Relaxed structures from a DFT study of ring-C6 adsorbed on Si-terminated PtSi(011) (axes b < a < c)

They can include metastable forms and reference structures, such as a clean host or a free molecule. Learned potentials proposed many of the starting structures, and made any amorphous part.

A slab (C6Pt48Si48), relaxed in rev-vdW-DF2 with the first 48 atoms held:
102
Lattice="13.2958 0 0 -5.9615 11.8844 0 0 0 22.5" pbc="T T F"
Si 6.135 1.099 6
Si 12.101 1.52 6
Si 1.321 4.07 6
Si 7.286 4.491 6
Si -3.494 7.041 6
Si 2.472 7.462 6
Si 4.988 10.012 6
Si -2.342 10.433 6
Pt 3.877 0.831 6.859
Pt 8.06 2.352 6.859
Pt -0.938 3.802 6.859
Pt 3.245 5.323 6.859
Pt 7.544 6.773 6.859
Pt -1.569 8.294 6.859
Pt 2.729 9.744 6.859
Pt 6.912 11.265 6.859
Pt 10.164 0.376 7.21
Pt 1.167 1.826 7.21
Pt 5.35 3.347 7.21
Pt 9.648 4.797 7.21
Pt 0.535 6.318 7.21
Pt 4.834 7.768 7.21
Pt -4.279 9.289 7.21
Pt 0.019 10.739 7.21
Si 7.906 0.108 8.069
Si 10.422 2.658 8.069
Si 3.091 3.079 8.069
Si 5.607 5.629 8.069
Si -1.723 6.051 8.069
Si 0.793 8.601 8.069
Si 6.758 9.022 8.069
Si -4.021 11.572 8.069
Si 4.608 0.151 9.099
Si 7.124 2.701 9.099
Si -0.206 3.122 9.099
Si 2.31 5.672 9.099
Si 8.275 6.093 9.099
Si -2.505 8.643 9.099
Si 3.461 9.065 9.099
Si 5.977 11.615 9.099
Pt 0.567 0.984 9.958
Pt 4.866 2.433 9.958
Pt 9.049 3.955 9.958
Pt 0.051 5.405 9.958
Pt 4.234 6.926 9.958
Pt 8.533 8.376 9.958
Pt -0.58 9.897 9.958
Pt 3.719 11.347 9.958
Pt 11.174 2.029 10.203
Pt -2.677 6.402 10.222
Pt 6.931 0.49 10.293
Pt 2.138 3.422 10.297
Pt 6.365 4.921 10.259
Pt 1.532 7.909 10.253
Pt 5.794 9.316 10.271
Pt -3.227 10.877 10.306
Si 7.803 10.556 10.952
Si 8.841 1.759 11.133
Si 4.146 4.595 11.138
Si 6.533 7.191 11.139
Si -0.7 7.573 11.105
Si 1.655 10.215 11.097
Si 2.888 1.296 11.173
Si -2 4.277 11.199
Si 4.364 10.329 12.144
Si -0.426 1.226 12.214
Si 0.669 4.499 12.311
Si 3.28 7.121 12.329
Si 9.131 7.636 12.302
Si -1.563 10.167 12.299
Si 5.645 1.625 12.357
Pt 10.522 0.818 12.608
Si 8.107 4.148 12.562
Pt 6.672 10.726 12.929
Pt 9.99 5.52 12.961
Pt 0.862 6.825 12.993
Pt 1.513 2.315 13.14
Pt 5.769 3.958 13.082
Pt -3.898 9.887 13.141
Pt 0.42 11.285 13.149
Pt 2.989 4.788 13.208
Pt -1.785 7.897 13.189
Pt 2.368 9.258 13.152
Pt 3.656 0.458 13.281
Pt -1.34 3.345 13.307
Pt 7.144 6.505 13.32
Pt 7.978 1.824 13.397
Pt 4.971 8.429 13.755
Si -1.112 5.652 14.045
Si 1.274 0.072 14.14
Si 2.818 11.484 14.093
Si 3.863 2.711 14.203
Si 4.875 6.061 14.209
Si 0.134 9.038 14.17
Si 7.512 8.789 14.316
Si 10.2 2.185 14.65
C 5.167 10.111 15.155
C 6.587 10.263 15.25
C 4.306 11.226 15.292
C 7.182 11.615 15.406
C 10.88 0.616 15.641
C 12.211 0.641 15.8

A slab (C6Pt48Si48), relaxed in rev-vdW-DF2 with the first 48 atoms held:
102
Lattice="13.2958 0 0 -5.9615 11.8844 0 0 0 22.5" pbc="T T F"
Si 6.135 1.099 6
Si 12.101 1.52 6
Si 1.321 4.07 6
Si 7.286 4.491 6
Si -3.494 7.041 6
Si 2.472 7.462 6
Si 4.988 10.012 6
Si -2.342 10.433 6
Pt 3.877 0.831 6.859
Pt 8.06 2.352 6.859
Pt -0.938 3.802 6.859
Pt 3.245 5.323 6.859
Pt 7.544 6.773 6.859
Pt -1.569 8.294 6.859
Pt 2.729 9.744 6.859
Pt 6.912 11.265 6.859
Pt 10.164 0.376 7.21
Pt 1.167 1.826 7.21
Pt 5.35 3.347 7.21
Pt 9.648 4.797 7.21
Pt 0.535 6.318 7.21
Pt 4.834 7.768 7.21
Pt -4.279 9.289 7.21
Pt 0.019 10.739 7.21
Si 7.906 0.108 8.069
Si 10.422 2.658 8.069
Si 3.091 3.079 8.069
Si 5.607 5.629 8.069
Si -1.723 6.051 8.069
Si 0.793 8.601 8.069
Si 6.758 9.022 8.069
Si -4.021 11.572 8.069
Si 4.608 0.151 9.099
Si 7.124 2.701 9.099
Si -0.206 3.122 9.099
Si 2.31 5.672 9.099
Si 8.275 6.093 9.099
Si -2.505 8.643 9.099
Si 3.461 9.065 9.099
Si 5.977 11.615 9.099
Pt 0.567 0.984 9.958
Pt 4.866 2.433 9.958
Pt 9.049 3.955 9.958
Pt 0.051 5.405 9.958
Pt 4.234 6.926 9.958
Pt 8.533 8.376 9.958
Pt -0.58 9.897 9.958
Pt 3.719 11.347 9.958
Pt 11.172 1.956 10.24
Pt 2.165 3.45 10.243
Pt 1.545 7.911 10.247
Pt 6.955 0.47 10.257
Pt 6.337 4.937 10.308
Pt -2.684 6.438 10.309
Pt 5.824 9.385 10.284
Pt -3.276 10.871 10.279
Si 2.904 1.282 11.071
Si 8.949 1.632 11.123
Si -2.015 4.277 11.079
Si 6.535 7.235 11.138
Si -0.697 7.612 11.138
Si 1.717 10.212 11.109
Si 4.097 4.65 11.242
Si 7.809 10.528 11.174
Si 0.705 4.637 12.157
Si -0.424 1.177 12.271
Si 5.572 1.627 12.271
Si 8.071 4.191 12.333
Si 3.281 7.173 12.271
Si 9.264 7.548 12.332
Si -1.556 10.086 12.297
Si 4.453 10.543 12.302
Pt 1.582 2.452 12.833
Pt 10.56 0.95 13.033
Pt 0.937 6.944 12.98
Pt 0.429 11.317 13.029
Pt -1.254 3.36 13.076
Pt 5.268 8.372 13.057
Pt -3.871 9.826 13.128
Pt 3.626 0.394 13.179
Pt 7.859 1.883 13.206
Pt 5.676 3.915 13.16
Pt 10.091 5.367 13.184
Pt 7.286 6.333 13.216
Pt 2.476 9.335 13.179
Pt -1.707 7.831 13.309
Pt 6.786 10.84 13.319
Pt 2.922 4.972 13.397
Si -0.791 5.62 14.144
Si 1.427 0.242 14.203
Si 3.785 2.614 14.163
Si 9.791 3.114 14.172
Si 4.997 6.131 14.176
Si 7.527 8.623 14.22
Si 0.217 9.1 14.164
Si 2.702 11.611 14.18
C 1.658 4.197 15.025
C 2.125 2.838 15.126
C 0.262 4.519 15.338
C 1.24 1.69 15.478
C -0.292 3.417 15.988
C 0.141 2.231 16.101

A slab (C6Pt48Si48), relaxed in rev-vdW-DF2 with the first 48 atoms held:
102
Lattice="13.2958 0 0 -5.9615 11.8844 0 0 0 22.5" pbc="T T F"
Si 6.135 1.099 6
Si 12.101 1.52 6
Si 1.321 4.07 6
Si 7.286 4.491 6
Si -3.494 7.041 6
Si 2.472 7.462 6
Si 4.988 10.012 6
Si -2.342 10.433 6
Pt 3.877 0.831 6.859
Pt 8.06 2.352 6.859
Pt -0.938 3.802 6.859
Pt 3.245 5.323 6.859
Pt 7.544 6.773 6.859
Pt -1.569 8.294 6.859
Pt 2.729 9.744 6.859
Pt 6.912 11.265 6.859
Pt 10.164 0.376 7.21
Pt 1.167 1.826 7.21
Pt 5.35 3.347 7.21
Pt 9.648 4.797 7.21
Pt 0.535 6.318 7.21
Pt 4.834 7.768 7.21
Pt -4.279 9.289 7.21
Pt 0.019 10.739 7.21
Si 7.906 0.108 8.069
Si 10.422 2.658 8.069
Si 3.091 3.079 8.069
Si 5.607 5.629 8.069
Si -1.723 6.051 8.069
Si 0.793 8.601 8.069
Si 6.758 9.022 8.069
Si -4.021 11.572 8.069
Si 4.608 0.151 9.099
Si 7.124 2.701 9.099
Si -0.206 3.122 9.099
Si 2.31 5.672 9.099
Si 8.275 6.093 9.099
Si -2.505 8.643 9.099
Si 3.461 9.065 9.099
Si 5.977 11.615 9.099
Pt 0.567 0.984 9.958
Pt 4.866 2.433 9.958
Pt 9.049 3.955 9.958
Pt 0.051 5.405 9.958
Pt 4.234 6.926 9.958
Pt 8.533 8.376 9.958
Pt -0.58 9.897 9.958
Pt 3.719 11.347 9.958
Pt 2.129 3.429 10.246
Pt 1.54 7.913 10.223
Pt -3.274 10.877 10.249
Pt 6.937 0.479 10.302
Pt 11.169 1.984 10.276
Pt 6.374 4.946 10.305
Pt -2.671 6.407 10.284
Pt 5.813 9.375 10.274
Si 2.854 1.288 11.121
Si 8.939 1.655 11.135
Si 4.142 4.578 11.12
Si -0.735 7.637 11.079
Si 1.698 10.226 11.081
Si 7.794 10.562 11.125
Si -1.979 4.269 11.186
Si 6.539 7.241 11.158
Si 0.729 4.602 12.227
Si 3.318 7.173 12.203
Si -0.453 1.264 12.296
Si 5.546 1.663 12.322
Si 8.01 4.24 12.307
Si 9.178 7.588 12.303
Si -1.607 10.141 12.298
Si 4.417 10.634 12.291
Pt 0.979 7.019 12.786
Pt 1.534 2.396 13.009
Pt 9.979 5.38 13.049
Pt -3.907 9.902 13.041
Pt 10.563 1.083 13.059
Pt 5.192 8.397 13.071
Pt 2.478 9.426 13.132
Pt 3.592 0.445 13.221
Pt 7.822 1.929 13.213
Pt 5.716 3.982 13.166
Pt 2.999 4.83 13.215
Pt -1.777 7.822 13.231
Pt 6.679 10.832 13.201
Pt 0.358 11.292 13.18
Pt -1.164 3.53 13.332
Pt 7.224 6.429 13.311
Si 0.144 9.014 14.149
Si 1.29 0.177 14.162
Si 3.849 2.714 14.189
Si 9.782 3.184 14.175
Si -0.721 5.835 14.223
Si 4.912 6.167 14.229
Si 7.481 8.709 14.178
Si 2.691 11.678 14.162
C 2.325 5.89 14.949
C 1.025 6.534 14.983
C 3.511 6.5 15.507
C 0.951 7.941 15.517
C 3.144 7.589 16.282
C 2.024 8.178 16.343

A slab (C6Pt48Si48), relaxed in rev-vdW-DF2 with the first 48 atoms held:
102
Lattice="13.2958 0 0 -5.9615 11.8844 0 0 0 22.5" pbc="T T F"
Si 6.135 1.099 6
Si 12.101 1.52 6
Si 1.321 4.07 6
Si 7.286 4.491 6
Si -3.494 7.041 6
Si 2.472 7.462 6
Si 4.988 10.012 6
Si -2.342 10.433 6
Pt 3.877 0.831 6.859
Pt 8.06 2.352 6.859
Pt -0.938 3.802 6.859
Pt 3.245 5.323 6.859
Pt 7.544 6.773 6.859
Pt -1.569 8.294 6.859
Pt 2.729 9.744 6.859
Pt 6.912 11.265 6.859
Pt 10.164 0.376 7.21
Pt 1.167 1.826 7.21
Pt 5.35 3.347 7.21
Pt 9.648 4.797 7.21
Pt 0.535 6.318 7.21
Pt 4.834 7.768 7.21
Pt -4.279 9.289 7.21
Pt 0.019 10.739 7.21
Si 7.906 0.108 8.069
Si 10.422 2.658 8.069
Si 3.091 3.079 8.069
Si 5.607 5.629 8.069
Si -1.723 6.051 8.069
Si 0.793 8.601 8.069
Si 6.758 9.022 8.069
Si -4.021 11.572 8.069
Si 4.608 0.151 9.099
Si 7.124 2.701 9.099
Si -0.206 3.122 9.099
Si 2.31 5.672 9.099
Si 8.275 6.093 9.099
Si -2.505 8.643 9.099
Si 3.461 9.065 9.099
Si 5.977 11.615 9.099
Pt 0.567 0.984 9.958
Pt 4.866 2.433 9.958
Pt 9.049 3.955 9.958
Pt 0.051 5.405 9.958
Pt 4.234 6.926 9.958
Pt 8.533 8.376 9.958
Pt -0.58 9.897 9.958
Pt 3.719 11.347 9.958
Pt 6.96 0.446 10.238
Pt 1.568 8.018 10.242
Pt 11.153 1.971 10.255
Pt 2.114 3.374 10.269
Pt 6.398 4.934 10.312
Pt -2.702 6.416 10.274
Pt 5.806 9.378 10.263
Pt -3.26 10.869 10.268
Si 4.138 4.598 10.966
Si 2.873 1.26 11.147
Si 8.919 1.634 11.112
Si -2.017 4.268 11.107
Si 6.558 7.245 11.139
Si -0.81 7.713 11.079
Si 7.8 10.554 11.132
Si 1.736 10.21 11.352
Si 0.683 4.35 12.165
Si 3.175 7.19 12.153
Si 8.025 4.216 12.306
Si 9.238 7.613 12.325
Si 4.324 10.478 12.309
Si -0.39 1.241 12.353
Si 5.443 1.7 12.37
Pt 0.78 6.739 12.531
Si -1.607 10.194 12.473
Pt 2.971 4.84 12.91
Pt 10.466 0.892 13.021
Pt 5.183 8.325 13.016
Pt 0.383 11.417 12.998
Pt 9.988 5.366 13.145
Pt -3.926 9.947 13.086
Pt 7.82 1.935 13.197
Pt -1.329 3.338 13.185
Pt 5.703 3.986 13.169
Pt 6.649 10.797 13.215
Pt 3.44 0.621 13.341
Pt 7.3 6.44 13.276
Pt -1.781 7.847 13.309
Pt 2.44 9.009 13.709
Pt 1.322 2.623 13.925
Si -0.938 5.615 14.073
Si 4.948 6.125 14.057
Si 2.58 11.515 14.1
Si 1.173 0.224 14.213
Si 9.719 3.109 14.175
Si 7.49 8.7 14.198
Si 3.777 3.069 14.475
Si 0.272 8.328 14.505
C 3.383 6.056 15.145
C 1.465 4.416 15.181
C 2.474 7.151 15.194
C 2.873 4.686 15.25
C 0.579 5.522 15.268
C 1.111 6.849 15.37

A slab (C6Pt48Si48), relaxed in rev-vdW-DF2 with the first 48 atoms held:
102
Lattice="13.2958 0 0 -5.9615 11.8844 0 0 0 22.5" pbc="T T F"
Si 6.135 1.099 6
Si 12.101 1.52 6
Si 1.321 4.07 6
Si 7.286 4.491 6
Si -3.494 7.041 6
Si 2.472 7.462 6
Si 4.988 10.012 6
Si -2.342 10.433 6
Pt 3.877 0.831 6.859
Pt 8.06 2.352 6.859
Pt -0.938 3.802 6.859
Pt 3.245 5.323 6.859
Pt 7.544 6.773 6.859
Pt -1.569 8.294 6.859
Pt 2.729 9.744 6.859
Pt 6.912 11.265 6.859
Pt 10.164 0.376 7.21
Pt 1.167 1.826 7.21
Pt 5.35 3.347 7.21
Pt 9.648 4.797 7.21
Pt 0.535 6.318 7.21
Pt 4.834 7.768 7.21
Pt -4.279 9.289 7.21
Pt 0.019 10.739 7.21
Si 7.906 0.108 8.069
Si 10.422 2.658 8.069
Si 3.091 3.079 8.069
Si 5.607 5.629 8.069
Si -1.723 6.051 8.069
Si 0.793 8.601 8.069
Si 6.758 9.022 8.069
Si -4.021 11.572 8.069
Si 4.608 0.151 9.099
Si 7.124 2.701 9.099
Si -0.206 3.122 9.099
Si 2.31 5.672 9.099
Si 8.275 6.093 9.099
Si -2.505 8.643 9.099
Si 3.461 9.065 9.099
Si 5.977 11.615 9.099
Pt 0.567 0.984 9.958
Pt 4.866 2.433 9.958
Pt 9.049 3.955 9.958
Pt 0.051 5.405 9.958
Pt 4.234 6.926 9.958
Pt 8.533 8.376 9.958
Pt -0.58 9.897 9.958
Pt 3.719 11.347 9.958
Pt 6.947 0.455 10.206
Pt -3.272 10.863 10.238
Pt 11.177 1.958 10.305
Pt 2.126 3.446 10.284
Pt -2.658 6.421 10.287
Pt 1.532 7.925 10.272
Pt 5.811 9.367 10.251
Pt 6.345 4.918 10.376
Si 2.828 1.287 11.11
Si 8.926 1.653 11.079
Si -1.965 4.27 11.14
Si 4.084 4.661 11.105
Si 1.776 10.202 11.11
Si 7.791 10.551 11.114
Si 6.522 7.238 11.158
Si -0.692 7.591 11.206
Si 5.503 1.748 12.175
Si -0.449 1.216 12.29
Si 8.127 4.249 12.272
Si 0.759 4.639 12.278
Si 3.249 7.162 12.313
Si 9.27 7.567 12.304
Si -1.589 10.152 12.261
Si 4.404 10.513 12.279
Pt 0.43 11.474 12.763
Pt 0.917 6.897 13.015
Pt -3.932 9.842 13.001
Pt 1.506 2.449 13.089
Pt 10.126 5.461 13.066
Pt 5.232 8.354 13.052
Pt 3.483 0.382 13.229
Pt 10.561 0.883 13.202
Pt 8.043 2.035 13.217
Pt -1.187 3.399 13.211
Pt 7.288 6.325 13.216
Pt 6.711 10.81 13.208
Pt 3.115 4.862 13.253
Pt 2.392 9.359 13.283
Pt -1.685 7.998 13.376
Pt 5.881 3.797 13.469
Si 1.241 0.196 14.209
Si 3.61 2.719 14.232
Si 9.921 3.194 14.238
Si -0.929 5.742 14.178
Si 5.017 6.087 14.188
Si 7.503 8.635 14.16
Si 2.795 11.5 14.25
Si 0.163 9.51 14.309
C 4.753 0.36 15.013
C -0.009 11.439 14.988
C 7.223 0.295 15.168
C 7.192 1.708 15.191
C 6.034 2.425 15.172
C 4.783 1.744 15.314
